Relaxed crystal structures

RbI (Pm-3m), relaxed in HSE06:
{"group": "Pm-3m", "cell": {"a": 4.465}, "sites": [["Rb", "1a", 0, 0, 0], ["I", "1b", 0.5, 0.5, 0.5]]}

Rb2PtI4 (P4/mmm), relaxed in HSE06:
{"group": "P4/mmm", "cell": {"a": 8.209, "c": 4.945}, "sites": [["Pt", "1a", 0, 0, 0], ["Rb", "2e", 0, 0.5, 0.5], ["I", "4j", 0.2258, 0.2258, 0]]}

RbAuI2 (P4/mbm), relaxed in HSE06:
{"group": "P4/mbm", "cell": {"a": 8.765, "c": 4.773}, "sites": [["Rb", "2b", 0, 0, 0.5], ["Au", "2d", 0, 0.5, 0], ["I", "4g", 0.2074, 0.7074, 0]]}

RbAuI2 (P2/m), relaxed in HSE06:
{"group": "P2/m", "cell": {"a": 4.803, "b": 4.807, "c": 9.922, "beta": 115.95}, "sites": [["Rb", "1b", 0, 0.5, 0], ["Au", "1c", 0, 0, 0.5], ["I", "2m", 0.7003, 0, 0.2138]]}

RbAuI2 (I4/mcm), relaxed in HSE06:
{"group": "I4/mcm", "cell": {"a": 8.797, "c": 9.389}, "sites": [["Rb", "4a", 0, 0, 0.25], ["Au", "4d", 0, 0.5, 0], ["I", "8h", 0.2065, 0.7065, 0]]}
